Relaxed structures: amorphous Zr53Hf40La7 oxynitride with 50% N

A learned potential made each cell by melting and quenching, and DFT then relaxed it at 0 K.

A cell of the glass, with its volume free (Hf16La3N31O32Zr21), relaxed in r2SCAN+rVV10:
103
Lattice="11.0417 0 0 0 11.0417 0 0 0 11.0417" pbc="T T T"
O 6.403 2.568 0.09
Hf 10.108 8.453 0.146
O 2.924 7.834 0.221
N 0.8 4.528 0.255
N 7.47 10.764 0.251
N 9.691 2.131 0.475
Hf 2.524 3.378 0.544
N 6.263 5.679 0.579
N 5.481 8.386 0.651
N 1.949 1.213 0.83
Zr 5.786 0.834 0.895
N 10.198 10.445 0.915
N 3.463 5.236 1.004
Hf 1.544 6.444 1.081
Zr 11 1.187 1.713
O 0.298 8.038 1.699
O 4.063 2.639 1.836
Zr 10.247 4.422 1.789
Zr 7.044 7.353 1.809
Zr 3.817 8.934 1.956
Hf 8.5 10.541 2.148
Zr 5.265 4.485 2.166
N 4.486 10.944 2.248
O 8.916 6.013 2.426
O 8.632 8.619 2.541
O 0.619 3.002 2.612
O 6.906 0.735 2.76
Hf 2.988 1.127 2.835
N 0.535 5.695 2.758
O 2.292 10.137 3.098
N 6.313 6.118 3.245
N 9.617 0.808 3.338
N 3.14 7.517 3.318
O 9.239 3.543 3.428
Hf 10.318 7.397 3.402
O 5.536 8.752 3.396
N 6.567 3.395 3.692
N 4.143 4.78 3.994
O 10.956 9.286 4.045
Zr 7.892 1.914 4.232
Zr 7.975 5.273 4.216
Zr 2.295 5.671 4.245
Zr 5.421 10.721 4.165
O 1.203 1.281 4.369
Hf 4.941 6.975 4.504
Zr 10.918 2.984 4.603
N 4.121 1.542 4.675
Zr 1.963 8.922 4.68
O 0.858 7.205 4.864
N 9.016 6.954 5.037
Zr 10.54 10.905 5.087
Hf 5.178 3.443 5.227
N 7.175 10.919 5.209
O 1.02 4.446 5.272
O 3.863 9.928 5.463
O 9.294 4.295 5.746
N 9.649 1.649 5.993
N 3.412 6.495 5.995
Zr 2.586 0.984 6.094
N 6.435 5.402 6.062
N 1.227 10.418 6.247
O 5.657 8.046 6.254
N 6.852 2.4 6.49
La 10.754 6.031 6.521
La 7.936 8.037 6.786
O 9.516 10.07 6.791
Zr 7.878 0.572 6.966
N 1.557 2.552 7.023
O 4.367 3.895 7.226
Zr 7.799 4.187 7.191
Zr 4.715 9.678 7.322
Hf 4.881 6.282 7.416
O 0.676 7.973 7.65
O 3.729 0.46 7.784
Zr 10.721 2.178 7.781
Hf 0.243 9.898 8.05
Hf 2.58 3.994 8.087
O 6.573 10.183 8.135
O 8.877 6.283 8.231
O 3.766 8.313 8.246
O 1.176 5.425 8.357
N 9.747 3.703 8.64
La 5.356 2.225 8.843
O 8.228 1.399 8.976
N 6.897 4.205 9.033
N 6.09 7.271 9.048
N 0.22 0.73 9.13
O 3.592 5.851 9.069
Zr 2.014 7.532 9.05
O 9.704 9.49 9.404
O 1.812 9.675 9.417
N 2.976 2.765 9.672
Hf 10.729 5.199 9.759
Hf 2.404 0.611 9.95
Hf 7.51 6.068 9.871
Zr 6.707 9.078 10.198
Hf 9.459 0.322 10.269
Zr 8.265 3.121 10.281
O 4.483 0.382 10.388
N 0.381 7.08 10.352
Hf 4.599 6.576 10.793
O 9.071 4.922 11.016
N 8.167 7.783 10.955

A cell of the glass, with its volume free (Hf15La3N31O30Zr21), relaxed in r2SCAN+rVV10:
100
Lattice="11.0488 0 0 0 11.0488 0 0 0 11.0488" pbc="T T T"
O 2.221 7.768 0.075
O 7.684 4.743 0.159
O 0.659 10.891 0.153
Zr 5.615 10.864 0.222
N 7.302 7.604 0.337
Zr 2.544 9.882 0.275
N 10.083 8.081 0.365
N 3.793 0.519 0.517
O 7.151 1.249 0.708
O 4.704 6.016 0.758
Hf 0.654 7.016 1.075
La 10.025 3.667 1.172
Hf 8.498 8.952 1.368
Hf 5.537 7.688 1.454
N 3.542 2.983 1.733
La 5.843 3.984 1.863
N 6.352 9.882 2.001
N 0.998 5.299 2.183
O 2.214 10.438 2.303
Zr 0.328 0.363 2.414
N 0.363 2.333 2.502
N 9.372 10.678 2.491
Zr 3.799 1.104 2.577
Zr 7.524 0.717 2.729
O 8.393 2.577 2.848
Zr 1.955 3.613 2.944
O 6.116 6.214 2.891
O 5.655 1.758 3.013
N 0.446 8.063 3.019
N 4.082 8.259 2.953
N 8.321 8.125 3.306
N 9.414 5.364 3.731
O 4.181 4.49 3.791
Zr 5.539 9.482 3.948
Hf 0.369 6.155 4.015
Hf 2.146 9.08 4.018
O 2.623 1.85 4.066
Zr 9.881 9.292 4.06
Hf 7.677 6.474 4.168
Hf 4.194 6.487 4.252
N 0.521 10.523 4.447
O 3.931 10.65 4.389
Hf 8.893 3.599 4.495
O 7.051 10.855 4.518
O 1.115 4.368 4.713
O 7.033 4.251 4.775
N 2.313 7.08 4.871
O 5.763 7.761 5.019
Zr 5.152 3.644 5.463
Zr 3.217 1.067 5.88
O 10.822 6.948 5.863
O 5.429 1.71 6.1
N 4.674 5.625 6.127
N 9.351 9.596 6.119
N 9.886 2.979 6.155
O 7.846 6.691 6.235
O 2.087 9.375 6.25
N 3.169 3.157 6.388
Zr 0.995 3.346 6.428
Zr 0.273 10.41 6.682
O 1.376 1.135 6.831
Hf 1.691 7.341 6.84
La 7.327 10.993 6.787
Hf 9.404 7.77 6.988
Zr 5.947 6.986 7.101
O 4.245 11.044 7.275
N 1.449 5.228 7.487
Hf 3.534 4.791 7.652
N 6.069 8.95 7.676
O 5.41 3.74 7.774
O 0.194 8.524 7.919
N 3.462 7.408 8.048
Hf 9.303 3.066 8.123
Zr 5.101 1.7 8.329
N 7.529 2.098 8.31
O 0.33 2.96 8.422
Zr 4.06 9.415 8.381
N 10.401 0.152 8.557
O 8.614 4.87 8.661
N 8.757 7.9 8.922
N 3.164 1.822 9.029
N 5.91 6.254 9.081
N 6.158 0.026 9.297
O 2.304 10.253 9.325
Zr 1.135 1.16 9.379
Zr 6.685 4.36 9.38
Zr 1.008 4.589 9.512
Hf 6.942 8.754 9.601
Zr 10.218 9.412 9.723
N 3.056 4.831 9.79
Hf 8.146 0.995 10.018
Zr 3.932 6.71 10.084
O 9.511 2.437 10.24
O 5.419 3.063 10.401
Zr 8.855 6.406 10.412
N 8.389 10.057 10.518
N 4.759 8.836 10.589
O 1.282 2.852 10.746
Hf 3.386 2.916 10.743
N 10.774 5.594 10.725

A cell of the glass, with its volume free (Hf16La2N30O30Zr20), relaxed in r2SCAN+rVV10:
98
Lattice="10.8549 0 0 0 10.8549 0 0 0 10.8549" pbc="T T T"
O 3.386 4.164 0.335
Zr 10.518 3.7 0.351
N 1.07 9.191 0.432
O 10.454 0.794 0.58
La 5.305 6.816 0.567
Zr 5.263 3.264 0.804
Zr 0.681 7.173 0.837
N 6.934 1.88 1.304
Zr 8.506 5.893 1.45
O 2.621 0.701 1.508
Hf 8.799 8.95 1.705
N 4.683 9.229 1.66
Zr 5.481 0.272 1.825
N 1.155 2.986 1.785
N 2.35 6.555 1.763
N 6.432 4.676 1.942
Hf 0.868 10.664 1.89
N 7.38 7.51 2.036
N 9.329 4.017 2.262
N 10.116 7.144 2.378
Hf 2.369 4.629 2.456
N 7.322 10.199 2.486
O 4.014 3.33 2.674
Hf 7.597 3.067 2.827
O 4.944 6.844 2.928
O 1.847 9.282 3.141
O 10.04 9.997 3.069
Hf 6.049 8.565 3.219
Hf 3.015 1.671 3.446
Zr 10.709 2.831 3.407
Hf 3.069 7.593 3.528
N 4.814 0.79 3.707
O 8.886 1.715 3.689
O 1.043 0.936 3.775
Hf 5.268 5.035 3.855
N 0.796 4.474 4.15
N 3.256 5.419 4.215
Zr 8.322 10.67 4.291
Zr 10.54 6.387 4.48
N 6.473 3.407 4.616
O 4.398 8.747 4.684
Zr 0.664 9.667 4.771
N 7.112 8.886 4.998
O 8.736 5.591 5.084
O 1.632 7.664 5.06
N 3.296 2.487 5.369
O 5.976 6.172 5.396
N 9.892 8.108 5.407
Hf 5.313 1.852 5.493
O 6.883 0.464 5.668
Hf 2.162 4.284 5.766
O 9.777 10.707 5.78
Hf 7.725 7.218 5.955
Zr 7.826 3.99 6.258
Zr 5.351 9.448 6.31
O 1.731 10.352 6.277
N 9.053 2.457 6.532
O 0.558 5.892 6.678
O 1.106 2.772 6.877
N 3.148 5.479 7.141
Hf 9.712 9.186 7.131
N 4.58 0.469 7.217
Zr 1.949 7.428 7.192
Zr 2.517 1.196 7.255
O 6.458 2.553 7.257
O 3.843 8.168 7.335
Zr 7.964 0.973 7.397
O 6.331 7.914 7.389
Hf 4.987 6.33 7.455
O 6.747 5.215 7.612
O 8.806 7.402 7.814
O 7.899 9.78 7.759
N 9.296 4.639 7.994
Hf 10.354 2.823 8.156
N 0.411 8.586 8.312
O 9.814 0.715 8.554
N 3.384 2.733 8.638
Zr 10.399 6.22 8.598
Hf 5.207 1.83 8.839
Zr 2.819 4.731 9.167
O 1.59 6.45 9.199
N 1.898 0.437 9.29
O 7.049 0.876 9.292
Hf 7.488 8.377 9.34
Zr 7.682 4.615 9.369
O 4.522 5.982 9.354
N 0.996 3.51 9.647
Zr 0.14 10.181 9.71
O 5.958 3.57 9.808
O 5.666 8.712 9.94
N 8.971 2.915 10.056
N 7.561 6.429 10.301
La 3.538 9.687 10.407
Zr 2.389 2.04 10.54
N 8.796 9.512 10.565
Zr 8.362 1.072 10.79
N 4.553 1.304 10.819
N 10.205 5.73 10.785

A cell of the glass, with its volume free (Hf15La3N31O30Zr21), relaxed in r2SCAN+rVV10:
100
Lattice="10.9595 0 0 0 10.9595 0 0 0 10.9595" pbc="T T T"
O 3.768 5.028 0.196
Zr 3.15 8.581 0.163
N 2.658 2.699 0.325
N 0.263 4.379 0.314
N 9.914 7.088 0.372
Zr 0.168 8.789 0.383
O 8.858 2.931 0.644
N 6.434 4.325 0.602
N 6.461 7.094 0.608
N 0.106 1.309 0.738
Zr 4.629 3.28 1.003
N 7.457 9.694 1.039
O 1.966 10.122 1.038
Zr 8.889 0.327 1.214
N 1.62 7.312 1.309
O 6.964 1.317 1.604
Zr 1.136 2.876 1.637
O 4.244 7.916 1.713
Hf 0.072 5.979 1.843
O 5.033 10.452 1.838
N 10.156 9.738 2.038
Hf 6.939 5.666 2.095
O 8.993 5.306 2.164
Zr 6.094 8.644 2.348
Hf 8.921 3.251 2.622
O 1.948 4.927 2.568
Hf 3.133 6.691 2.822
O 4.825 2.475 2.877
N 5 5.429 2.989
O 9.203 1.294 3.099
O 7.666 7.405 3.061
La 1.057 10.736 3.099
Zr 5.899 0.707 3.204
O 10.734 3.853 3.284
Hf 9.222 8.76 3.532
O 1.885 2.135 3.57
N 10.502 7.087 3.696
N 7.315 9.993 3.839
N 7.611 4.19 3.96
O 2.129 8.577 3.952
Zr 5.435 3.922 4.257
N 5.041 8.313 4.378
Hf 1.625 4.241 4.487
Zr 9.139 5.714 4.62
O 2.53 6.152 4.73
O 4.362 0.355 4.756
Hf 8.52 0.385 4.941
N 6.706 1.715 4.993
N 10.208 10.15 4.963
N 3.561 3.723 5.274
Zr 0.872 7.399 5.307
Zr 3.553 9.324 5.252
Hf 2.972 1.773 5.439
O 1.91 10.924 5.641
N 0.321 5.294 5.746
N 8.216 7.178 5.717
Zr 6.697 8.594 5.693
N 9.476 1.891 6.157
O 1.136 2.542 6.177
Zr 7.73 3.046 6.28
O 6.122 4.596 6.274
Zr 0.119 0.584 6.488
O 8.934 4.711 6.502
Hf 5.841 0.639 6.558
La 4.074 5.86 6.653
O 2.779 7.956 6.685
N 7.546 10.391 6.662
O 4.839 9.807 6.855
O 0.22 8.1 7.046
Zr 10.82 3.945 7.245
O 3.95 1.504 7.282
N 5.934 7.337 7.319
Zr 7.476 6.06 7.397
N 6.683 2.067 7.801
O 3.446 4.356 8.411
Hf 1.598 7.594 8.375
O 10.582 0.577 8.472
Zr 4.886 2.896 8.451
Zr 5.072 8.845 8.63
Zr 8.517 10.651 8.635
N 0.687 5.667 8.747
O 0.971 2.847 8.944
O 6.212 4.65 8.933
N 9.18 3.785 9.017
O 8.369 6.673 9.103
N 6.867 9.544 9.385
N 3.823 7.28 9.453
N 1.448 9.036 9.699
Hf 9.982 5.54 9.912
Hf 10.235 2.234 10.02
Zr 2.045 4.383 9.97
La 2.194 0.558 10.068
N 8.225 1.067 10.098
Hf 7.371 3.088 10.117
O 9.549 9.568 10.102
N 4.254 10.141 10.116
N 5.345 2.096 10.304
Hf 5.331 5.907 10.306
Zr 8.037 8.185 10.659
Hf 6.045 0.005 10.91

A cell of the glass, with its volume free (Hf16La3N31O32Zr21), relaxed in r2SCAN+rVV10:
103
Lattice="11.072 0 0 0 11.072 0 0 0 11.072" pbc="T T T"
Zr 7.881 8.177 0.015
Hf 3.385 3.109 0.059
N 7.271 3.821 0.136
O 0.623 6.966 0.244
Zr 0.1 4.887 0.52
Hf 1.525 0.631 0.633
N 6.826 6.554 0.638
N 5.192 1.89 0.837
N 4.393 4.948 1.015
O 3.62 7.763 1.052
O 1.171 9.786 1.223
O 10.932 1.314 1.632
Zr 8.843 2.054 1.566
Zr 8.387 5.336 1.71
N 2.345 2.362 1.817
Hf 10.676 8.512 1.832
La 6.431 10.835 1.849
O 3.365 10.976 1.813
Zr 5.802 3.438 1.918
N 9.917 3.791 1.897
Zr 5.333 7.017 2.021
O 8.283 8.759 1.966
Zr 2.927 9.058 2.399
N 1.15 4.847 2.46
O 8.585 0.421 2.742
N 9.79 6.689 2.665
N 5.343 8.919 2.825
Zr 0.514 2.797 2.902
N 7.397 2.809 2.934
Zr 3.144 4.725 3.129
N 7.133 6.148 3.199
N 1.252 7.897 3.161
Zr 3.354 1.222 3.409
O 10.205 9.428 3.616
N 4.335 6.284 3.742
N 4.577 3.337 3.779
Hf 0.326 6.13 3.832
Hf 8.303 7.805 3.845
O 1.648 0.194 4.06
N 5.23 0.438 4.157
O 10.388 1.982 4.494
N 3.222 9.101 4.592
Hf 9.058 11.04 4.615
Hf 6.215 2.258 4.727
O 2.038 2.563 4.71
Zr 5.29 9.494 4.695
Hf 6.085 5.561 4.799
Hf 0.936 9.38 4.767
O 7.568 9.626 4.781
N 2.138 5.256 5.062
O 10.415 4.894 5.315
Zr 3.107 7.125 5.325
N 7.926 1.423 5.571
O 9.249 7.671 5.625
Hf 9.284 3.146 5.818
N 7.197 4.048 5.754
N 6.416 7.326 5.76
O 10.709 10.686 5.78
Hf 0.833 1.259 5.96
N 1.086 7.661 5.993
Zr 3.141 3.618 6.218
N 4.936 2.259 6.635
O 4.675 5.17 6.601
O 2.004 10.681 6.817
Zr 0.59 5.75 6.871
Zr 8.082 8.546 7.005
N 10.644 2.501 7.203
Zr 7 0.786 7.34
O 2.214 2.034 7.335
O 3.568 7.583 7.267
Hf 6.147 3.779 7.507
N 8.4 10.485 7.48
Hf 5.474 6.872 7.581
O 1.901 4.448 7.667
O 6.028 8.924 7.727
Zr 1.843 8.908 7.846
O 10.017 5.734 8.173
Hf 3.416 0.661 8.321
N 7.53 2.474 8.429
N 6.842 5.485 8.566
O 1.227 6.953 8.629
O 0.032 9.2 8.649
O 5.433 0.437 8.911
Zr 0.942 2.786 9.034
O 8.543 8.07 8.96
N 3.144 9.84 9.185
Zr 8.787 4.57 9.369
O 4.959 3.553 9.547
Zr 5.124 9.339 9.484
La 9.605 10.831 9.474
O 4.938 7.15 9.601
Zr 10.496 7.4 9.568
O 0.328 0.986 10.043
N 2.711 1.602 9.966
O 10.313 3.466 10.086
Hf 6.439 2.06 10.249
Hf 5.885 5.294 10.427
La 2.731 6.515 10.386
N 1.772 4.257 10.474
N 9.335 5.918 10.842
N 6.448 9.545 10.94
O 9.887 8.904 11.014
O 7.98 1 11.057

A cell of the glass, with its volume free (Hf16La2N30O30Zr20), relaxed in r2SCAN+rVV10:
98
Lattice="10.8456 0 0 0 10.8456 0 0 0 10.8456" pbc="T T T"
N 10.46 2.696 0.072
O 2.041 9.71 0.132
Hf 6.357 4.815 0.179
Hf 0.684 1.004 0.3
N 7.201 10.361 0.346
N 10.236 10.237 0.438
Hf 5.888 1.177 0.546
Zr 0.596 4.557 0.518
O 2.048 6.258 0.746
N 10.246 6.496 0.659
Hf 0.486 8.349 0.788
O 7.216 6.97 0.996
O 4.867 8.641 1.077
Hf 8.8 2.973 1.162
N 4.709 5.681 1.44
O 5.311 3.043 1.647
O 7.5 4.52 1.835
Zr 3.29 9.961 1.838
Zr 8.683 10.108 1.815
N 1.929 1.037 1.871
Zr 3.184 2.725 1.931
N 4.729 0.543 2.173
N 8.628 1.285 2.184
N 10.046 4.384 2.184
Zr 8.916 6.2 2.184
O 1.808 4.198 2.445
Hf 5.77 7.309 2.428
O 9.793 8.315 2.411
O 1.703 8.093 2.477
Zr 2.812 6.105 2.694
O 6.991 8.908 3.139
Zr 6.118 3.995 3.43
O 4.144 7.469 3.599
Hf 1.451 0.833 3.941
N 2.903 10.201 3.892
Zr 0.121 4.506 4.034
O 10.294 10.661 4.01
Hf 9.081 1.655 4.134
N 2.997 2.202 4.124
O 4.148 4.729 4.062
N 6.632 6.005 4.059
Zr 0.319 7.704 4.071
Zr 4.639 0.807 4.192
N 9.62 6.21 4.223
N 1.512 6.02 4.405
O 7.23 0.597 4.534
O 0.142 2.445 4.489
N 8.077 3.481 4.508
N 5.532 2.6 4.955
Zr 6.789 9.602 5.002
Zr 4.763 6.338 5.279
Hf 8.162 5.413 5.498
N 4.973 10.178 5.77
Zr 3.658 3.279 5.866
N 0.768 8.514 5.874
Hf 2.723 9.531 5.88
N 1.323 0.417 6.095
O 9.192 1.174 6.131
Hf 10.369 10.166 6.114
Zr 7.087 2.208 6.24
O 3.405 7.589 6.227
O 8.413 9.187 6.166
O 10.374 4.271 6.3
N 6.209 6.9 6.732
Zr 0.388 2.316 6.785
N 4.248 5.047 6.825
N 7.402 4.036 7.144
La 1.415 5.951 7.152
O 4.39 1.973 7.345
N 2.058 3.318 7.345
N 9.017 6.381 7.481
Zr 7.71 7.963 7.628
O 6.921 0.822 7.744
Hf 5.848 5.076 8.014
N 3.232 9.615 7.975
Hf 5 0.072 8.061
Zr 4.399 7.767 8.069
O 10.433 10.309 8.132
O 9.853 2.38 8.288
Zr 9.172 4.251 8.303
N 5.953 9.116 8.594
O 2.866 6.651 8.865
Hf 1.452 9.797 8.964
Hf 3.193 2.461 9.104
O 0.095 5.066 9.204
La 8.67 0.461 9.264
O 1.646 1.062 9.342
Zr 9.834 6.846 9.536
N 0.538 8.059 9.504
O 4.954 3.995 9.59
N 5.525 6.518 9.613
O 8.3 8.264 9.577
N 4.544 0.996 9.902
O 8.061 4.996 9.865
Zr 3.573 5.573 10.437
Hf 6.433 8.51 10.495
O 7.255 2.592 10.699
N 2.589 3.603 10.774
